Relaxed surfaces of NdCo9Si4 (I4/mcm)

Miller indices refer to the conventional cell with roughly a = 7.7 Å, c = 11.6 Å. A slab's termination, or an adsorbate's site, needn't be the most stable one. Unless it was free, the lattice is the bulk crystal's, which may come from another functional.

A (110) slab (36 Co, 4 Nd and 16 Si atoms, net moment 26.8 μB), relaxed in RPBE:
56
Lattice="7.9979 0 0 -0.3997 7.9879 0 0 0 26.5444" pbc="T T F"
Nd 5.898 1.997 7.995
Co 1.025 1.08 8.529
Co 2.774 2.914 8.529
Si 6.76 5.014 8.697
Si 4.637 6.968 8.697
Co 3.399 0.641 9.184
Co 0.4 3.353 9.184
Co 4.355 4.502 9.156
Co 7.042 7.479 9.156
Co 5.578 0.511 10.519
Co 6.219 3.482 10.519
Si 2.171 4.337 10.495
Co 0.216 5.586 10.468
Co 5.699 5.991 10.507
Co 3.183 6.396 10.468
Si 1.228 7.644 10.495
Si 7.603 1.601 10.587
Co 1.9 1.997 10.554
Si 4.194 2.393 10.587
Co 4.289 4.519 11.745
Co 7.109 7.463 11.745
Co 3.414 0.55 11.96
Co 0.385 3.444 11.96
Si 6.736 5.03 12.346
Si 4.661 6.952 12.346
Co 1.012 1.057 12.593
Co 2.787 2.937 12.593
Nd 1.7 5.991 13.25
Nd 5.898 1.997 13.295
Co 4.811 5.051 13.951
Co 6.586 6.931 13.951
Si 2.937 1.036 14.198
Si 0.862 2.958 14.198
Co 7.213 4.544 14.584
Co 4.184 7.438 14.584
Co 0.49 0.525 14.799
Co 3.31 3.469 14.799
Si 6.37 0.343 16.049
Co 1.9 1.997 16.038
Si 5.427 3.65 16.049
Co 1.379 4.505 16.025
Si 3.405 5.595 15.957
Co 5.699 5.991 15.991
Si -0.005 6.387 15.957
Co 2.02 7.476 16.025
Co 4.415 1.592 16.077
Co 7.382 2.402 16.077
Co 0.556 0.508 17.388
Co 3.243 3.485 17.388
Co 7.198 4.635 17.36
Co 4.199 7.346 17.36
Si 2.961 1.02 17.847
Si 0.838 2.974 17.847
Co 4.824 5.074 18.015
Co 6.573 6.908 18.015
Nd 1.7 5.991 18.549

A (110) slab with O added as an adsorbate (36 Co, 4 Nd, 1 O and 16 Si atoms, net moment 27.1 μB), relaxed in RPBE with the first 29 atoms held:
57
Lattice="7.9979 0 0 -0.3997 7.9879 0 0 0 26.5444" pbc="T T F"
Nd 5.898 1.997 6.745
Co 1.025 1.08 7.279
Co 2.774 2.914 7.279
Si 6.76 5.014 7.447
Si 4.637 6.968 7.447
Co 3.399 0.641 7.934
Co 0.4 3.353 7.934
Co 4.355 4.502 7.906
Co 7.042 7.479 7.906
Si 2.171 4.337 9.245
Co 0.216 5.586 9.218
Co 3.183 6.396 9.218
Si 1.228 7.644 9.245
Co 5.578 0.511 9.269
Si 7.603 1.601 9.337
Co 1.9 1.997 9.304
Si 4.194 2.393 9.337
Co 6.219 3.482 9.269
Co 5.699 5.991 9.257
Co 4.289 4.519 10.495
Co 7.109 7.463 10.495
Co 3.414 0.55 10.71
Co 0.385 3.444 10.71
Si 6.736 5.03 11.096
Si 4.661 6.952 11.096
Co 1.012 1.057 11.343
Co 2.787 2.937 11.343
Nd 5.898 1.997 12.045
Nd 1.7 5.991 12
Co 4.803 5.037 12.698
Co 6.583 6.922 12.692
Si 2.929 1.035 12.95
Si 0.87 2.965 12.953
Co 7.212 4.545 13.326
Co 4.186 7.441 13.316
Co 0.489 0.522 13.539
Co 3.31 3.473 13.58
Si 3.417 5.607 14.691
Co 5.706 5.985 14.726
Si 0.005 6.374 14.726
Si 6.357 0.339 14.777
Co 4.395 1.602 14.819
Co 1.895 1.995 14.799
Co 7.351 2.395 14.789
Si 5.405 3.667 14.847
Co 1.398 4.502 14.794
Co 2.014 7.46 14.756
Co 0.521 0.499 16.105
Co 7.206 4.643 16.105
Co 4.216 7.371 16.077
Co 3.148 3.338 16.354
Si 2.923 0.927 16.577
Si 0.736 2.931 16.561
Co 4.815 5.079 16.775
Co 6.556 6.901 16.751
Nd 1.782 5.89 17.414
O 3.487 4.467 17.87

A (110) slab (36 Co, 4 Nd and 16 Si atoms, net moment 38.5 μB), relaxed in r2SCAN:
56
Lattice="7.9423 0 0 -0.4906 7.9271 0 0 0 26.3997" pbc="T T F"
Nd 5.834 1.982 7.96
Co 1.01 1.08 8.517
Co 2.716 2.883 8.517
Si 6.664 4.966 8.699
Si 4.514 6.924 8.699
Co 3.349 0.643 9.158
Co 0.377 3.321 9.158
Co 4.263 4.452 9.157
Co 6.915 7.438 9.157
Si 2.097 4.324 10.442
Co 0.141 5.519 10.439
Co 3.094 6.372 10.439
Si 1.139 7.567 10.442
Co 5.51 0.507 10.478
Si 7.519 1.598 10.529
Co 1.863 1.982 10.527
Si 4.149 2.365 10.529
Co 6.158 3.457 10.478
Co 5.589 5.945 10.472
Co 4.213 4.484 11.734
Co 6.965 7.407 11.734
Co 3.366 0.562 11.906
Co 0.36 3.402 11.906
Si 6.65 4.966 12.274
Si 4.528 6.925 12.274
Co 0.975 1.031 12.521
Co 2.751 2.933 12.521
Nd 5.834 1.982 13.218
Nd 1.618 5.945 13.182
Co 4.701 4.995 13.878
Co 6.476 6.896 13.878
Si 2.924 1.002 14.126
Si 0.802 2.961 14.126
Co 7.092 4.525 14.494
Co 4.086 7.365 14.494
Co 0.487 0.52 14.666
Co 3.239 3.444 14.666
Co 1.863 1.982 15.928
Co 1.293 4.47 15.921
Si 3.302 5.562 15.871
Co 5.589 5.945 15.873
Si -0.067 6.329 15.871
Co 1.942 7.42 15.921
Si 6.313 0.36 15.958
Co 4.358 1.555 15.961
Co 7.311 2.408 15.961
Si 5.355 3.603 15.958
Co 0.537 0.489 17.242
Co 3.189 3.475 17.242
Co 7.075 4.606 17.242
Co 4.103 7.285 17.242
Si 2.938 1.003 17.701
Si 0.788 2.961 17.701
Co 4.735 5.044 17.882
Co 6.442 6.847 17.882
Nd 1.618 5.945 18.44

A (110) slab (36 Co, 4 Nd and 16 Si atoms, net moment 41.2 μB), relaxed in r2SCAN with the first 18 atoms held:
56
Lattice="7.9423 0 0 -0.4906 7.9271 0 0 0 25.6996" pbc="T T F"
Co 4.205 4.474 11.76
Co 6.972 7.417 11.76
Co 3.382 0.554 11.874
Co 0.344 3.409 11.874
Si 6.636 4.961 12.302
Si 4.542 6.93 12.302
Co 0.986 1.049 12.5
Co 2.74 2.915 12.5
Nd 5.834 1.982 13.2
Nd 1.618 5.945 13.2
Co 4.712 5.013 13.9
Co 6.466 6.878 13.9
Si 2.91 0.997 14.098
Si 0.816 2.966 14.098
Co 7.107 4.518 14.526
Co 4.07 7.373 14.526
Co 0.479 0.51 14.64
Co 3.246 3.453 14.64
Nd 5.834 1.982 7.953
Nd 1.618 5.945 7.953
Co 1.018 1.083 8.451
Co 2.708 2.881 8.451
Si 6.607 4.988 8.659
Si 4.571 6.902 8.659
Co 3.327 0.606 9.103
Co 0.399 3.358 9.103
Co 4.216 4.485 9.117
Co 6.961 7.406 9.117
Co 5.501 0.487 10.447
Co 6.167 3.477 10.447
Co 0.146 5.521 10.447
Co 3.089 6.37 10.447
Si 7.511 1.594 10.512
Co 1.863 1.982 10.483
Si 4.157 2.37 10.512
Si 2.108 4.296 10.512
Co 5.589 5.945 10.49
Si 1.127 7.595 10.512
Si 6.302 0.361 15.943
Co 4.355 1.577 15.924
Co 1.863 1.982 15.887
Co 7.313 2.387 15.924
Si 5.367 3.603 15.943
Co 1.305 4.444 15.924
Si 3.265 5.579 15.943
Co 5.589 5.945 15.9
Si -0.029 6.312 15.943
Co 1.931 7.447 15.924
Co 0.532 0.566 17.228
Co 3.194 3.397 17.228
Co 7.058 4.564 17.222
Co 4.12 7.326 17.222
Si 2.927 0.982 17.649
Si 0.799 2.982 17.649
Co 4.708 5.008 17.85
Co 6.47 6.882 17.85

A (001) slab (36 Co, 4 Nd and 16 Si atoms, net moment 45.8 μB), relaxed in r2SCAN:
56
Lattice="7.6931 0 0 0 7.6931 0 0 0 27.0938" pbc="T T F"
Nd 0 0 8.008
Co 4.794 0.848 8.648
Co 0.848 2.899 8.648
Co 6.845 4.794 8.648
Co 2.899 6.845 8.648
Si 2.538 1.38 9.165
Si 6.313 2.538 9.165
Si 1.38 5.155 9.165
Si 5.155 6.313 9.165
Co 4.376 2.332 10.63
Co 2.332 3.317 10.63
Co 5.361 4.376 10.63
Co 3.317 5.361 10.63
Co 3.847 0 10.671
Co 6.168 0.511 10.67
Co 0.511 1.525 10.67
Co 0 3.847 10.671
Co 7.182 6.168 10.67
Co 1.525 7.182 10.67
Si 2.569 1.291 12.079
Si 6.402 2.569 12.079
Si 1.291 5.124 12.079
Si 5.124 6.402 12.079
Co 4.849 1.004 12.755
Co 1.004 2.845 12.755
Co 6.689 4.849 12.755
Co 2.845 6.689 12.755
Nd 0 0 13.538
Nd 3.847 3.847 13.555
Co 2.842 1.002 14.339
Co 6.691 2.842 14.339
Co 1.002 4.851 14.339
Co 4.851 6.691 14.339
Si 5.138 1.278 15.015
Si 1.278 2.555 15.015
Si 6.415 5.138 15.015
Si 2.555 6.415 15.015
Co 3.847 0 16.423
Co 3.335 2.322 16.424
Co 5.371 3.335 16.424
Co 0 3.847 16.423
Co 2.322 4.358 16.424
Co 4.358 5.371 16.424
Co 1.514 0.529 16.463
Co 7.164 1.514 16.463
Co 0.529 6.179 16.463
Co 6.179 7.164 16.463
Si 5.226 1.308 17.928
Si 1.308 2.467 17.928
Si 6.385 5.226 17.928
Si 2.467 6.385 17.928
Co 2.999 0.948 18.446
Co 6.746 2.999 18.446
Co 0.948 4.694 18.446
Co 4.694 6.746 18.446
Nd 3.847 3.847 19.086

A (101) slab (36 Co, 4 Nd and 16 Si atoms, net moment 43.7 μB), relaxed in r2SCAN with the first 21 atoms held:
56
Lattice="7.6931 0 0 -3.8466 6.9487 0 0 0 28.0669" pbc="T T F"
Co 2.334 2.98 12.13
Co 6.707 0.409 12.232
Si -1.288 4.6 12.288
Co 0 2.69 12.565
Si 1.288 0.78 12.842
Co 0.986 4.971 12.898
Co 5.36 2.401 13.001
Co 3.324 1.852 13.825
Co -0.986 6.319 13.794
Si 5.135 0.077 13.9
Nd 3.847 5.1 14.167
Si 1.288 3.174 14.434
Co -0.523 1.398 14.509
Co -0.986 3.88 14.54
Co 1.513 0.85 15.333
Co 0.986 5.228 15.436
Si 5.135 2.471 15.491
Co 3.847 0.561 15.769
Si -1.288 5.599 16.046
Co 2.861 2.842 16.101
Co 6.18 0.271 16.204
Nd -0.039 2.461 7.996
Si 5.033 0.378 8.123
Co -0.504 5.712 8.339
Co 2.855 1.178 8.356
Co 1.62 5.125 8.96
Co 4.86 2.449 9.086
Co 3.892 4.766 9.074
Si -2.546 6.697 9.105
Co 6.744 0.129 9.638
Si 2.582 2.953 9.715
Co -1.573 4.474 9.819
Co 0.976 1.499 10.587
Co 0.506 4.011 10.58
Si 6.4 2.17 10.728
Nd 3.834 0.276 11.025
Si 2.593 5.277 11.217
Co 4.364 3.543 11.267
Co -2.868 5.994 11.333
Co 4.823 4.225 16.979
Co -3.329 6.677 17.031
Si 2.585 4.924 17.12
Nd -0.009 2.947 17.274
Si 2.621 1.071 17.684
Co 4.84 1.77 17.747
Co 0.491 6.211 17.73
Co -1.556 5.709 18.528
Si 6.385 0.288 18.615
Co 2.855 3.127 18.68
Co 0.967 0.764 19.187
Si 5.11 3.527 19.177
Co 3.821 5.405 19.19
Co 1.535 5.044 19.343
Co -1.029 2.089 19.973
Si 1.119 2.869 20.145
Co -0.577 4.469 20.112

A (100) slab (54 Co, 6 Nd and 24 Si atoms, net moment 65.5 μB), relaxed in r2SCAN:
84
Lattice="7.6931 0 0 0 11.5738 0 0 0 27.0597" pbc="T T F"
Co 3.892 5.977 7.698
Nd 7.63 8.673 7.948
Co 6.142 5.855 8.397
Co 1.526 11.481 8.406
Co 4.869 3.72 8.839
Co 4.842 7.946 8.794
Co 2.802 9.426 8.838
Co 2.846 2.077 8.893
Si 5.095 10.246 9.037
Si 5.097 1.351 9.117
Si 2.634 4.412 9.079
Si 2.553 7.173 9.098
Co 0.639 5.774 9.201
Co 7.043 11.56 9.229
Co 3.305 11.558 9.914
Co 4.427 5.796 10.045
Si 1.191 1.442 10.267
Si 6.515 4.295 10.277
Si 1.236 10.13 10.343
Si 6.423 7.242 10.351
Co 6.677 2.073 10.624
Co 1.043 3.685 10.582
Co 0.979 7.874 10.609
Co 6.671 9.484 10.619
Co 2.425 5.788 11.133
Co 5.271 11.557 11.142
Co 0.041 5.777 11.526
Nd 3.854 2.884 11.621
Nd 3.843 8.687 11.626
Co 7.655 11.57 11.551
Co 5.357 5.774 12.108
Co 2.367 11.571 12.074
Co 0.979 2.068 12.563
Co 6.73 3.708 12.574
Co 6.715 7.864 12.584
Co 0.979 9.484 12.578
Si 6.394 1.43 12.898
Si 1.312 4.338 12.872
Si 1.303 7.21 12.894
Si 6.393 10.147 12.914
Co 4.355 -0.001 13.195
Co 3.352 5.775 13.192
Co 0.508 -0.001 13.865
Co 7.199 5.775 13.867
Si 2.546 10.147 14.145
Si 2.547 1.43 14.161
Si 5.158 4.338 14.187
Si 5.149 7.21 14.166
Co 4.826 2.068 14.496
Co 2.883 3.708 14.486
Co 2.869 7.864 14.476
Co 4.826 9.484 14.482
Co 1.511 5.774 14.951
Co 6.214 11.571 14.985
Nd 0.007 2.884 15.439
Nd 7.689 8.687 15.433
Co 3.888 5.777 15.534
Co 3.809 11.57 15.509
Co 6.271 5.788 15.926
Co 1.424 11.557 15.918
Co 2.831 2.073 16.436
Co 2.825 9.484 16.441
Co 4.89 3.685 16.477
Co 4.826 7.874 16.451
Si 2.576 7.242 16.708
Si 5.083 10.13 16.716
Si 5.038 1.442 16.793
Si 2.669 4.295 16.783
Co 0.58 5.796 17.014
Co 7.152 11.558 17.145
Co 3.196 11.56 17.831
Si 1.25 1.351 17.943
Co 4.485 5.774 17.859
Si 6.48 4.412 17.981
Si 6.399 7.173 17.962
Si 1.248 10.246 18.022
Co 6.692 2.077 18.167
Co 1.023 3.72 18.221
Co 6.649 9.426 18.222
Co 0.996 7.946 18.266
Co 2.296 5.855 18.663
Co 5.373 11.481 18.654
Nd 3.784 8.673 19.112
Co 0.045 5.977 19.362

A (112) slab (54 Co, 6 Nd and 24 Si atoms, net moment 69.2 μB), relaxed in r2SCAN with the first 36 atoms held:
84
Lattice="7.9423 0 0 0 10.8797 0 0 0 27.4107" pbc="T T F"
Co 4.097 2.72 11.312
Si 0.923 8.16 11.38
Nd 2.599 0 11.724
Co 6.57 2.72 11.724
Nd 2.599 5.44 11.724
Co 6.57 8.16 11.724
Co 1.101 2.72 12.135
Si 4.275 8.16 12.067
Si 7.617 0.898 12.708
Si 7.617 4.542 12.708
Co 5.693 6.14 12.656
Co 5.693 10.18 12.656
Co 5.187 1.44 13.195
Co 5.187 4 13.195
Co 0.146 6.766 13.151
Co 2.28 8.16 13.244
Co 0.146 9.554 13.151
Si 3.045 2.72 13.375
Si 6.369 8.16 14.036
Co 7.134 2.72 14.167
Co 4.228 6.88 14.215
Co 4.228 9.44 14.215
Co 1.325 1.326 14.26
Co 1.325 4.114 14.26
Si 1.797 6.338 14.703
Si 1.797 9.982 14.703
Co 3.721 0.7 14.754
Co 3.721 4.74 14.754
Si 5.139 2.72 15.344
Co 0.371 8.16 15.275
Nd 6.815 0 15.687
Co 2.844 2.72 15.687
Nd 6.815 5.44 15.687
Co 2.844 8.16 15.687
Si 0.549 2.72 16.03
Co 5.318 8.16 16.099
Co 2.305 8.224 7.751
Nd 6.438 0.01 7.982
Si 0.069 2.731 8.287
Co 4.641 8.219 8.259
Co 1.553 0.802 8.714
Si 3.352 10.057 8.717
Co 1.512 4.703 8.758
Si 3.325 6.352 8.785
Co 0.999 6.978 9.199
Co 0.978 9.449 9.171
Co 3.941 1.328 9.255
Co 5.903 2.71 9.336
Co 3.926 4.164 9.253
Si 6.764 8.114 9.341
Si 2.167 2.736 9.99
Co 2.876 8.198 10.247
Co 0.044 1.407 10.274
Co 0.011 3.992 10.269
Co 5.041 6.77 10.274
Co 5.056 9.556 10.269
Co 7.476 6.159 10.745
Si 5.553 0.869 10.805
Si 5.568 4.599 10.765
Co 7.455 10.146 10.783
Co 1.988 0.727 16.629
Si 3.84 6.294 16.639
Si 3.886 9.998 16.601
Co 1.945 4.707 16.666
Co 4.388 1.303 17.136
Co 4.369 4.135 17.133
Co 6.556 2.725 17.243
Co 1.442 6.86 17.171
Co 1.434 9.487 17.16
Si 7.27 8.147 17.332
Si 2.671 2.74 18.065
Co 3.45 8.166 18.097
Co 0.512 1.399 18.172
Co 0.443 3.943 18.17
Co 5.469 6.795 18.192
Co 5.481 9.551 18.229
Si 6.079 4.582 18.611
Si 6.129 0.875 18.686
Co 7.829 6.222 18.732
Co 7.848 10.094 18.739
Co 4.847 2.691 19.07
Si 1.345 8.149 19.186
Nd 3.084 10.831 19.43
Co 6.82 8.186 19.641
